Relaxed structures from a DFT study of Ru(CH2CHCHCH)(PhEt) adsorbed on Ru(10-11)

They can include metastable forms and reference structures, such as a clean host or a free molecule. Learned potentials proposed many of the starting structures, and made any amorphous part.

A slab (C12H15Ru97), relaxed in rev-vdW-DF2 with the first 48 atoms held:
124
Lattice="12.7002 0 0 -2.2867 12.4927 0 0 0 25" pbc="T T F"
Ru -0.196 1.928 6
Ru 6.154 1.928 6
Ru 1.54 4.01 6
Ru 7.89 4.01 6
Ru 3.275 6.092 6
Ru 9.625 6.092 6
Ru -1.339 8.174 6
Ru 5.011 8.174 6
Ru 0.396 10.256 6
Ru 6.746 10.256 6
Ru 2.132 12.338 6
Ru 8.482 12.338 6
Ru 2.401 1.528 6.343
Ru 8.751 1.528 6.343
Ru 4.136 3.61 6.343
Ru 10.486 3.61 6.343
Ru -0.478 5.692 6.343
Ru 5.872 5.692 6.343
Ru 1.257 7.774 6.343
Ru 7.607 7.774 6.343
Ru 2.993 9.856 6.343
Ru 9.343 9.856 6.343
Ru -1.622 11.938 6.343
Ru 4.728 11.938 6.343
Ru 4.419 1.61 8.058
Ru 10.769 1.61 8.058
Ru -0.196 3.692 8.058
Ru 6.154 3.692 8.058
Ru 1.54 5.774 8.058
Ru 7.89 5.774 8.058
Ru 3.275 7.856 8.058
Ru 9.625 7.856 8.058
Ru -1.339 9.939 8.058
Ru 5.011 9.939 8.058
Ru 0.396 12.021 8.058
Ru 6.746 12.021 8.058
Ru 0.665 1.21 8.401
Ru 7.015 1.21 8.401
Ru 2.401 3.292 8.401
Ru 8.751 3.292 8.401
Ru 4.136 5.374 8.401
Ru 10.486 5.374 8.401
Ru -0.478 7.456 8.401
Ru 5.872 7.456 8.401
Ru 1.257 9.539 8.401
Ru 7.607 9.539 8.401
Ru 2.993 11.621 8.401
Ru 9.343 11.621 8.401
Ru 9.019 1.292 10.131
Ru 10.776 3.379 10.119
Ru -0.202 5.472 10.141
Ru 6.154 5.465 10.147
Ru 1.532 7.545 10.146
Ru 3.265 9.632 10.142
Ru 5.007 11.702 10.112
Ru 2.666 1.302 10.156
Ru 4.428 3.367 10.172
Ru 7.874 7.556 10.156
Ru 9.617 9.633 10.158
Ru -1.361 11.709 10.164
Ru 5.273 0.889 10.464
Ru 11.599 0.902 10.491
Ru 0.673 2.983 10.487
Ru 7.021 2.99 10.5
Ru 2.42 5.043 10.498
Ru 8.741 5.061 10.487
Ru 4.136 7.129 10.488
Ru 10.47 7.147 10.479
Ru -0.491 9.226 10.472
Ru 5.856 9.235 10.488
Ru 1.244 11.314 10.476
Ru 7.592 11.317 10.485
Ru 0.947 0.956 12.143
Ru 10.778 5.128 12.127
Ru -0.181 7.215 12.143
Ru 6.183 7.248 12.139
Ru 1.549 9.292 12.14
Ru 7.891 9.283 12.13
Ru 3.301 11.366 12.123
Ru 7.261 0.937 12.151
Ru 2.712 3.013 12.193
Ru 9.103 3.113 12.167
Ru 4.429 5.123 12.171
Ru 9.653 11.364 12.168
Ru 3.509 0.498 12.408
Ru 11.653 2.702 12.409
Ru 0.645 4.77 12.409
Ru 2.373 6.843 12.41
Ru 8.759 6.857 12.422
Ru 4.099 8.9 12.416
Ru 10.481 8.897 12.425
Ru -0.481 10.979 12.423
Ru 9.963 0.626 12.539
Ru 5.267 2.551 12.509
Ru 7.088 4.781 12.543
Ru 5.865 10.983 12.556
Ru 7.677 2.441 14.058
C 3.991 3.261 14.131
H 2.856 3.159 14.213
C 4.392 4.676 14.284
C 8.09 11.905 14.334
H 9.105 11.467 14.425
C 6.96 10.981 14.454
C 6.909 4.204 14.588
C 5.76 5.041 14.571
C 10.223 0.793 14.727
H 3.638 5.369 14.687
C 5.656 11.54 14.711
H 7.175 9.95 14.757
H 4.387 2.52 14.853
H 11.137 1.342 14.971
H 5.885 6.033 15.024
H 4.873 10.865 15.066
C 7.828 0.429 15.207
H 7.751 4.597 15.196
C 8.986 1.246 15.369
H 9.907 3.939 15.535
H 6.969 0.615 15.864
H 11.133 2.985 16.383
C 10.093 3.338 16.438
C 9.105 2.175 16.574
H 8.1 2.554 16.834
H 10.021 4 17.313
H 9.409 1.544 17.433

A slab (C12H15Ru97), relaxed in rev-vdW-DF2 with the first 48 atoms held:
124
Lattice="12.7002 0 0 -2.2867 12.4927 0 0 0 25" pbc="T T F"
Ru -0.196 1.928 6
Ru 6.154 1.928 6
Ru 1.54 4.01 6
Ru 7.89 4.01 6
Ru 3.275 6.092 6
Ru 9.625 6.092 6
Ru -1.339 8.174 6
Ru 5.011 8.174 6
Ru 0.396 10.256 6
Ru 6.746 10.256 6
Ru 2.132 12.338 6
Ru 8.482 12.338 6
Ru 2.401 1.528 6.343
Ru 8.751 1.528 6.343
Ru 4.136 3.61 6.343
Ru 10.486 3.61 6.343
Ru -0.478 5.692 6.343
Ru 5.872 5.692 6.343
Ru 1.257 7.774 6.343
Ru 7.607 7.774 6.343
Ru 2.993 9.856 6.343
Ru 9.343 9.856 6.343
Ru -1.622 11.938 6.343
Ru 4.728 11.938 6.343
Ru 4.419 1.61 8.058
Ru 10.769 1.61 8.058
Ru -0.196 3.692 8.058
Ru 6.154 3.692 8.058
Ru 1.54 5.774 8.058
Ru 7.89 5.774 8.058
Ru 3.275 7.856 8.058
Ru 9.625 7.856 8.058
Ru -1.339 9.939 8.058
Ru 5.011 9.939 8.058
Ru 0.396 12.021 8.058
Ru 6.746 12.021 8.058
Ru 0.665 1.21 8.401
Ru 7.015 1.21 8.401
Ru 2.401 3.292 8.401
Ru 8.751 3.292 8.401
Ru 4.136 5.374 8.401
Ru 10.486 5.374 8.401
Ru -0.478 7.456 8.401
Ru 5.872 7.456 8.401
Ru 1.257 9.539 8.401
Ru 7.607 9.539 8.401
Ru 2.993 11.621 8.401
Ru 9.343 11.621 8.401
Ru 2.674 1.3 10.148
Ru 10.778 3.388 10.113
Ru -0.211 5.479 10.15
Ru 1.534 7.548 10.142
Ru 3.258 9.62 10.135
Ru -1.359 11.703 10.148
Ru 5.004 11.685 10.11
Ru 9.021 1.308 10.174
Ru 4.416 3.364 10.16
Ru 6.168 5.457 10.161
Ru 7.868 7.55 10.151
Ru 9.612 9.647 10.159
Ru 5.268 0.896 10.469
Ru 11.61 0.921 10.491
Ru 0.675 2.991 10.47
Ru 7.009 2.976 10.527
Ru 2.408 5.049 10.471
Ru 8.76 5.048 10.501
Ru 4.15 7.131 10.47
Ru 10.473 7.148 10.486
Ru -0.494 9.227 10.475
Ru 5.866 9.22 10.482
Ru 1.237 11.308 10.472
Ru 7.588 11.34 10.501
Ru 0.986 0.939 12.131
Ru 2.664 3.009 12.15
Ru 4.413 5.142 12.116
Ru -0.168 7.237 12.145
Ru 1.55 9.289 12.14
Ru 7.907 9.308 12.147
Ru 3.257 11.341 12.12
Ru 7.186 0.829 12.151
Ru 9.182 3.174 12.188
Ru 10.831 5.173 12.167
Ru 6.189 7.236 12.156
Ru 9.627 11.383 12.155
Ru 3.509 0.537 12.421
Ru 0.711 4.8 12.402
Ru 2.388 6.848 12.4
Ru 8.763 6.875 12.412
Ru 4.109 8.91 12.412
Ru 10.477 8.927 12.428
Ru 5.815 10.946 12.412
Ru -0.503 10.981 12.425
Ru 11.767 2.658 12.479
Ru 9.821 0.544 12.602
Ru 5.258 2.547 12.589
Ru 7.104 4.74 12.591
C 10.37 3.565 13.837
Ru 7.63 2.383 13.877
H 10.475 4.616 14.238
C 4.39 5.2 14.218
C 4.129 3.777 14.349
C 5.772 5.651 14.337
H 3.078 3.468 14.477
H 5.915 6.739 14.476
C 10.696 1.17 14.605
C 11.116 2.567 14.557
H 3.605 5.893 14.559
C 9.315 0.78 14.716
C 5.141 2.895 14.842
H 11.459 0.461 14.941
C 6.794 4.803 14.883
H 8.323 6.313 15.024
H 6.804 12.276 15.107
H 8.658 1.531 15.276
H 4.816 1.949 15.281
H 11.898 2.883 15.259
C 6.438 3.427 15.268
C 7.939 5.465 15.626
H 8.773 4.753 15.733
H 6.81 3.086 16.246
H 6.705 6.727 16.913
C 7.505 5.977 17.006
H 8.351 6.445 17.529
H 7.127 5.157 17.634

A slab (C12H15Ru97), relaxed in rev-vdW-DF2 with the first 48 atoms held:
124
Lattice="12.7002 0 0 -2.2867 12.4927 0 0 0 25" pbc="T T F"
Ru -0.196 1.928 6
Ru 6.154 1.928 6
Ru 1.54 4.01 6
Ru 7.89 4.01 6
Ru 3.275 6.092 6
Ru 9.625 6.092 6
Ru -1.339 8.174 6
Ru 5.011 8.174 6
Ru 0.396 10.256 6
Ru 6.746 10.256 6
Ru 2.132 12.338 6
Ru 8.482 12.338 6
Ru 2.401 1.528 6.343
Ru 8.751 1.528 6.343
Ru 4.136 3.61 6.343
Ru 10.486 3.61 6.343
Ru -0.478 5.692 6.343
Ru 5.872 5.692 6.343
Ru 1.257 7.774 6.343
Ru 7.607 7.774 6.343
Ru 2.993 9.856 6.343
Ru 9.343 9.856 6.343
Ru -1.622 11.938 6.343
Ru 4.728 11.938 6.343
Ru 4.419 1.61 8.058
Ru 10.769 1.61 8.058
Ru -0.196 3.692 8.058
Ru 6.154 3.692 8.058
Ru 1.54 5.774 8.058
Ru 7.89 5.774 8.058
Ru 3.275 7.856 8.058
Ru 9.625 7.856 8.058
Ru -1.339 9.939 8.058
Ru 5.011 9.939 8.058
Ru 0.396 12.021 8.058
Ru 6.746 12.021 8.058
Ru 0.665 1.21 8.401
Ru 7.015 1.21 8.401
Ru 2.401 3.292 8.401
Ru 8.751 3.292 8.401
Ru 4.136 5.374 8.401
Ru 10.486 5.374 8.401
Ru -0.478 7.456 8.401
Ru 5.872 7.456 8.401
Ru 1.257 9.539 8.401
Ru 7.607 9.539 8.401
Ru 2.993 11.621 8.401
Ru 9.343 11.621 8.401
Ru -0.212 5.471 10.141
Ru 1.538 7.545 10.143
Ru 7.877 7.55 10.146
Ru 3.259 9.63 10.149
Ru -1.35 11.705 10.15
Ru 5.006 11.707 10.137
Ru 2.664 1.305 10.156
Ru 9.012 1.299 10.158
Ru 4.409 3.387 10.155
Ru 10.775 3.385 10.152
Ru 6.147 5.459 10.152
Ru 9.622 9.626 10.153
Ru 5.283 0.909 10.479
Ru 11.607 0.908 10.478
Ru 0.661 2.979 10.472
Ru 7.022 2.972 10.511
Ru 8.735 5.045 10.496
Ru 2.404 5.058 10.483
Ru 4.138 7.127 10.485
Ru 10.478 7.147 10.474
Ru -0.484 9.226 10.474
Ru 5.863 9.244 10.485
Ru 1.252 11.322 10.486
Ru 7.597 11.325 10.484
Ru 0.957 0.937 12.132
Ru 10.797 5.158 12.135
Ru -0.174 7.218 12.138
Ru 6.187 7.231 12.133
Ru 1.554 9.29 12.142
Ru 7.912 9.291 12.145
Ru 3.298 11.357 12.137
Ru 9.66 11.355 12.14
Ru 7.321 0.95 12.212
Ru 2.646 3.04 12.155
Ru 9.069 3.109 12.188
Ru 4.467 5.12 12.177
Ru 3.514 0.509 12.42
Ru 0.634 4.774 12.405
Ru 2.38 6.841 12.411
Ru 8.747 6.853 12.412
Ru 4.117 8.904 12.42
Ru 10.477 8.9 12.43
Ru 5.849 10.939 12.423
Ru -0.501 10.975 12.425
Ru 9.949 0.529 12.48
Ru 5.218 2.526 12.519
Ru 11.673 2.664 12.458
Ru 7.064 4.814 12.492
Ru 7.246 2.741 14.119
H 2.777 3.426 14.15
C 8.279 0.835 14.241
C 3.912 3.357 14.166
C 9.472 3.353 14.3
C 4.658 4.6 14.314
C 10.368 2.187 14.374
H 9.934 4.336 14.48
C 9.695 0.92 14.561
H 3.769 1.249 14.649
C 4.471 2.102 14.601
H 4.078 5.488 14.628
H 5.508 12.458 14.718
H 11.383 2.291 14.808
H 3.482 11.818 14.888
C 5.983 4.448 14.989
H 10.177 0.141 15.163
H 8.673 3.282 15.162
H 6.474 5.386 15.268
C 5.607 2.068 15.52
H 1.959 11.951 15.78
C 6.199 3.322 15.872
C 3.052 12.019 15.885
C 5.786 0.878 16.443
H 3.364 11.203 16.553
H 6.843 0.829 16.749
H 6.781 3.418 16.793
H 5.213 1.084 17.368

A slab (C12H15Ru97), relaxed in rev-vdW-DF2 with the first 48 atoms held:
124
Lattice="12.7002 0 0 -2.2867 12.4927 0 0 0 25" pbc="T T F"
Ru -0.196 1.928 6
Ru 6.154 1.928 6
Ru 1.54 4.01 6
Ru 7.89 4.01 6
Ru 3.275 6.092 6
Ru 9.625 6.092 6
Ru -1.339 8.174 6
Ru 5.011 8.174 6
Ru 0.396 10.256 6
Ru 6.746 10.256 6
Ru 2.132 12.338 6
Ru 8.482 12.338 6
Ru 2.401 1.528 6.343
Ru 8.751 1.528 6.343
Ru 4.136 3.61 6.343
Ru 10.486 3.61 6.343
Ru -0.478 5.692 6.343
Ru 5.872 5.692 6.343
Ru 1.257 7.774 6.343
Ru 7.607 7.774 6.343
Ru 2.993 9.856 6.343
Ru 9.343 9.856 6.343
Ru -1.622 11.938 6.343
Ru 4.728 11.938 6.343
Ru 4.419 1.61 8.058
Ru 10.769 1.61 8.058
Ru -0.196 3.692 8.058
Ru 6.154 3.692 8.058
Ru 1.54 5.774 8.058
Ru 7.89 5.774 8.058
Ru 3.275 7.856 8.058
Ru 9.625 7.856 8.058
Ru -1.339 9.939 8.058
Ru 5.011 9.939 8.058
Ru 0.396 12.021 8.058
Ru 6.746 12.021 8.058
Ru 0.665 1.21 8.401
Ru 7.015 1.21 8.401
Ru 2.401 3.292 8.401
Ru 8.751 3.292 8.401
Ru 4.136 5.374 8.401
Ru 10.486 5.374 8.401
Ru -0.478 7.456 8.401
Ru 5.872 7.456 8.401
Ru 1.257 9.539 8.401
Ru 7.607 9.539 8.401
Ru 2.993 11.621 8.401
Ru 9.343 11.621 8.401
Ru -0.212 5.471 10.141
Ru 1.538 7.545 10.143
Ru 7.877 7.55 10.145
Ru 3.259 9.63 10.149
Ru -1.351 11.704 10.15
Ru 5.006 11.708 10.137
Ru 2.665 1.305 10.156
Ru 9.011 1.3 10.159
Ru 4.408 3.387 10.155
Ru 10.775 3.385 10.152
Ru 6.147 5.46 10.151
Ru 9.622 9.626 10.153
Ru 5.283 0.909 10.48
Ru 11.607 0.908 10.478
Ru 0.662 2.979 10.473
Ru 7.021 2.972 10.511
Ru 8.735 5.045 10.496
Ru 2.403 5.058 10.483
Ru 4.139 7.127 10.484
Ru 10.478 7.147 10.474
Ru -0.484 9.225 10.474
Ru 5.863 9.245 10.484
Ru 1.252 11.322 10.485
Ru 7.597 11.325 10.485
Ru 0.957 0.937 12.132
Ru 10.797 5.158 12.135
Ru -0.174 7.219 12.138
Ru 6.187 7.233 12.132
Ru 1.554 9.29 12.142
Ru 7.912 9.292 12.145
Ru 3.297 11.358 12.137
Ru 9.659 11.355 12.14
Ru 7.32 0.951 12.213
Ru 2.646 3.039 12.157
Ru 9.07 3.109 12.186
Ru 4.467 5.12 12.175
Ru 3.513 0.509 12.418
Ru 0.634 4.774 12.405
Ru 2.381 6.842 12.411
Ru 8.747 6.854 12.412
Ru 4.116 8.905 12.42
Ru 10.477 8.9 12.43
Ru 5.849 10.939 12.423
Ru -0.501 10.975 12.425
Ru 9.95 0.53 12.481
Ru 5.218 2.525 12.521
Ru 11.674 2.664 12.457
Ru 7.065 4.815 12.493
Ru 7.248 2.746 14.118
C 8.268 0.837 14.243
H 2.785 3.436 14.154
C 3.92 3.373 14.17
C 9.478 3.346 14.297
C 4.66 4.621 14.309
C 10.367 2.174 14.375
H 9.946 4.326 14.48
C 9.686 0.912 14.562
C 4.484 2.126 14.618
H 4.08 5.506 14.631
H 3.791 1.267 14.666
H 5.491 12.463 14.719
H 11.382 2.271 14.81
H 3.469 11.845 14.944
C 5.993 4.476 14.974
H 10.162 0.13 15.163
H 8.679 3.28 15.16
H 6.485 5.417 15.24
C 5.619 2.104 15.539
C 6.215 3.361 15.869
H 1.957 11.999 15.852
C 3.051 12.062 15.943
C 5.799 0.926 16.477
H 3.366 11.255 16.619
H 6.86 0.875 16.771
H 6.804 3.47 16.784
H 5.239 1.149 17.406
